Relaxed structures from a DFT study of the fcc Ag(111) / fcc Cu(111) junction

They can include metastable forms and reference structures, such as a clean host or a free molecule. Learned potentials proposed many of the starting structures, and made any amorphous part.

The stack (Ag15Cu20), relaxed in r2SCAN under constraints:
35
Lattice="5.0422 0 0 -2.5211 4.3667 0 0 0 34" pbc="T T F"
Ag 3.361 0 6.5
Ag 0.84 1.456 6.5
Ag -1.681 2.911 6.5
Ag 1.681 0 8.864
Ag -0.84 1.456 8.864
Ag 1.681 2.911 8.864
Ag 0.019 0.004 11.213
Ag 2.542 1.459 11.213
Ag 0.019 2.914 11.213
Ag 0.876 1.463 13.574
Ag -1.661 2.928 13.574
Ag 0.86 4.365 13.574
Ag -0.814 1.465 15.881
Ag 1.706 0.011 15.97
Ag 1.706 2.922 15.968
Cu 1.699 1.476 18.26
Cu -2.084 3.665 18.259
Cu 0.437 3.662 18.259
Cu -0.824 1.481 18.394
Cu 1.697 2.934 20.33
Cu 0.446 0.746 20.367
Cu 2.948 0.745 20.367
Cu -0.825 2.946 20.367
Cu 1.696 0.013 22.433
Cu 4.217 0.01 22.421
Cu 0.438 2.198 22.421
Cu 2.954 2.197 22.421
Cu -0.826 1.465 24.484
Cu 1.695 1.465 24.484
Cu -2.086 3.648 24.484
Cu 0.435 3.648 24.484
Cu 0.435 0.737 26.553
Cu 2.956 0.737 26.553
Cu -0.826 2.92 26.553
Cu 1.695 2.92 26.553

The stack (Ag15Cu20), relaxed in r2SCAN under constraints:
35
Lattice="5.0422 0 0 -2.5211 4.3667 0 0 0 34" pbc="T T F"
Ag 3.361 0 6.5
Ag 0.84 1.456 6.5
Ag -1.681 2.911 6.5
Ag 1.681 0 8.864
Ag -0.84 1.456 8.864
Ag 1.681 2.911 8.864
Ag 0.014 0.015 11.215
Ag 2.536 1.471 11.215
Ag 0.016 2.927 11.215
Ag 3.373 0.039 13.582
Ag 0.851 1.478 13.577
Ag -1.655 2.943 13.578
Ag 1.699 2.941 15.891
Ag 1.692 0.053 15.973
Ag -0.829 1.509 15.974
Cu 0.401 0.914 18.269
Cu 2.901 0.923 18.263
Cu -0.874 3.079 18.273
Cu 1.642 3.118 18.399
Cu 1.647 0.193 20.339
Cu 4.166 0.21 20.374
Cu 0.377 2.373 20.376
Cu 2.913 2.374 20.375
Cu -0.878 1.646 22.442
Cu 1.643 1.642 22.431
Cu -2.137 3.83 22.43
Cu 0.381 3.83 22.43
Cu 0.381 0.918 24.494
Cu 2.902 0.918 24.494
Cu -0.88 3.102 24.494
Cu 1.641 3.102 24.494
Cu 1.641 0.19 26.563
Cu 4.162 0.19 26.563
Cu 0.381 2.374 26.563
Cu 2.902 2.374 26.563

The stack (Ag15Cu20), relaxed in r2SCAN under constraints:
35
Lattice="5.0422 0 0 -2.5211 4.3667 0 0 0 34" pbc="T T F"
Ag 3.361 0 6.5
Ag 0.84 1.456 6.5
Ag -1.681 2.911 6.5
Ag 1.681 0 8.864
Ag -0.84 1.456 8.864
Ag 1.681 2.911 8.864
Ag 0.017 0.001 11.217
Ag 2.538 1.456 11.217
Ag 0.017 2.91 11.217
Ag 0.869 1.456 13.587
Ag -1.663 2.92 13.58
Ag 0.858 4.358 13.579
Ag -0.838 1.455 15.898
Ag 1.715 0.001 15.977
Ag 1.714 2.911 15.976
Cu 1.913 1.458 18.266
Cu -1.897 3.628 18.279
Cu 0.622 3.659 18.28
Cu -0.594 1.46 18.402
Cu 1.901 2.911 20.346
Cu 0.658 0.721 20.38
Cu 3.16 0.727 20.38
Cu -0.617 2.922 20.383
Cu 0.649 2.172 22.438
Cu 3.166 2.173 22.439
Cu -0.612 4.355 22.449
Cu 1.908 4.352 22.437
Cu -0.612 1.437 24.503
Cu 1.91 1.437 24.503
Cu -1.872 3.62 24.503
Cu 0.649 3.62 24.503
Cu 0.649 0.709 26.571
Cu 3.17 0.709 26.571
Cu -0.612 2.893 26.571
Cu 1.91 2.893 26.571

The stack (Ag15Cu20), relaxed in r2SCAN under constraints:
35
Lattice="5.0422 0 0 -2.5211 4.3667 0 0 0 34" pbc="T T F"
Ag 3.361 0 6.5
Ag 0.84 1.456 6.5
Ag -1.681 2.911 6.5
Ag 1.681 0 8.864
Ag -0.84 1.456 8.864
Ag 1.681 2.911 8.864
Ag 2.534 1.443 11.215
Ag 0.011 2.899 11.215
Ag -2.51 4.356 11.215
Ag 0.859 1.431 13.577
Ag 3.365 2.896 13.577
Ag 0.845 4.335 13.582
Ag 4.213 1.434 15.89
Ag 1.679 2.869 15.974
Ag -0.841 4.325 15.973
Cu 1.604 1.311 18.271
Cu 0.342 3.467 18.262
Cu 2.882 3.482 18.269
Cu 4.118 1.276 18.397
Cu -0.917 4.2 20.345
Cu 0.348 2.018 20.378
Cu 2.854 2.02 20.379
Cu 1.601 4.184 20.378
Cu 1.597 1.255 22.442
Cu 4.118 1.257 22.443
Cu 0.335 3.441 22.442
Cu 2.86 3.442 22.442
Cu 0.333 0.516 24.502
Cu 2.854 0.516 24.502
Cu -0.928 2.699 24.502
Cu 1.593 2.699 24.502
Cu 0.333 1.971 26.57
Cu 2.854 1.971 26.57
Cu -0.928 4.155 26.57
Cu 1.593 4.155 26.57

The stack (Ag15Cu19), relaxed in r2SCAN under constraints:
34
Lattice="5.0422 0 0 -2.5211 4.3667 0 0 0 34" pbc="T T F"
Ag 3.361 0 6.5
Ag 0.84 1.456 6.5
Ag -1.681 2.911 6.5
Ag 1.681 0 8.864
Ag -0.84 1.456 8.864
Ag 1.681 2.911 8.864
Ag 0.018 0.004 11.216
Ag 2.545 1.456 11.216
Ag 0.018 2.909 11.216
Ag 3.4 0.021 13.576
Ag 0.842 1.457 13.581
Ag -1.641 2.893 13.577
Ag 1.717 0.003 15.855
Ag 1.716 2.914 15.851
Ag -0.807 1.46 16.797
Cu 1.716 1.46 18.087
Cu -2.071 3.645 18.086
Cu 0.45 3.639 18.087
Cu 0.438 0.746 20.092
Cu 2.978 0.743 20.094
Cu -0.814 2.911 20.095
Cu 1.708 2.921 20.116
Cu 1.705 0.004 22.168
Cu 4.226 0.008 22.166
Cu 0.443 2.186 22.165
Cu 2.967 2.186 22.166
Cu -0.819 1.452 24.225
Cu 1.702 1.452 24.225
Cu -2.079 3.635 24.225
Cu 0.442 3.635 24.225
Cu 0.442 0.724 26.294
Cu 2.963 0.724 26.294
Cu -0.819 2.907 26.294
Cu 1.702 2.907 26.294

The stack (Ag15Cu19), relaxed in r2SCAN under constraints:
34
Lattice="5.0422 0 0 -2.5211 4.3667 0 0 0 34" pbc="T T F"
Ag 3.361 0 6.5
Ag 0.84 1.456 6.5
Ag -1.681 2.911 6.5
Ag 1.681 0 8.864
Ag -0.84 1.456 8.864
Ag 1.681 2.911 8.864
Ag 0.023 0.003 11.216
Ag 2.538 1.455 11.216
Ag 0.017 2.917 11.216
Ag 3.362 0.006 13.581
Ag 0.878 1.44 13.578
Ag -1.642 2.935 13.576
Ag -0.807 1.464 15.855
Ag 1.714 2.919 15.851
Ag 1.712 0.009 16.795
Cu 4.235 0.009 18.086
Cu 0.448 2.197 18.086
Cu 2.969 2.191 18.086
Cu 0.452 0.727 20.098
Cu 2.957 0.724 20.095
Cu -0.817 2.921 20.1
Cu 1.705 2.915 20.122
Cu 0.44 2.175 22.177
Cu 2.962 2.174 22.177
Cu -0.82 4.358 22.166
Cu 1.701 4.358 22.177
Cu -0.823 1.438 24.232
Cu 1.698 1.438 24.232
Cu -2.084 3.621 24.232
Cu 0.437 3.621 24.232
Cu 0.437 0.71 26.301
Cu 2.959 0.71 26.301
Cu -0.823 2.894 26.301
Cu 1.698 2.894 26.301

One of the parted halves (Ag15), relaxed in r2SCAN with the first 6 atoms held:
15
Lattice="5.0422 0 0 -2.5211 4.3667 0 0 0 34" pbc="T T F"
Ag 3.361 0 6.5
Ag 0.84 1.456 6.5
Ag -1.681 2.911 6.5
Ag 1.681 0 8.864
Ag -0.84 1.456 8.864
Ag 1.681 2.911 8.864
Ag 0.029 0 11.218
Ag 2.55 1.456 11.218
Ag 0.029 2.911 11.218
Ag 3.419 0.001 13.573
Ag 0.898 1.456 13.572
Ag -1.623 2.912 13.573
Ag 1.743 0.001 15.928
Ag -0.778 1.456 15.927
Ag 1.744 2.912 15.928

One of the parted halves (Cu20), relaxed in r2SCAN with the first 8 atoms held:
20
Lattice="5.0422 0 0 -2.5211 4.3667 0 0 0 34" pbc="T T F"
Cu -0.826 1.465 24.484
Cu 1.695 1.465 24.484
Cu -2.086 3.648 24.484
Cu 0.435 3.648 24.484
Cu 0.435 0.737 26.553
Cu 2.956 0.737 26.553
Cu -0.826 2.92 26.553
Cu 1.695 2.92 26.553
Cu -0.827 1.472 18.306
Cu 1.695 1.471 18.306
Cu -2.087 3.655 18.306
Cu 0.434 3.655 18.306
Cu 0.435 0.749 20.357
Cu 2.956 0.749 20.357
Cu -0.828 2.933 20.357
Cu 1.693 2.932 20.356
Cu 1.695 0.015 22.421
Cu 4.216 0.015 22.421
Cu 0.434 2.198 22.421
Cu 2.955 2.199 22.421
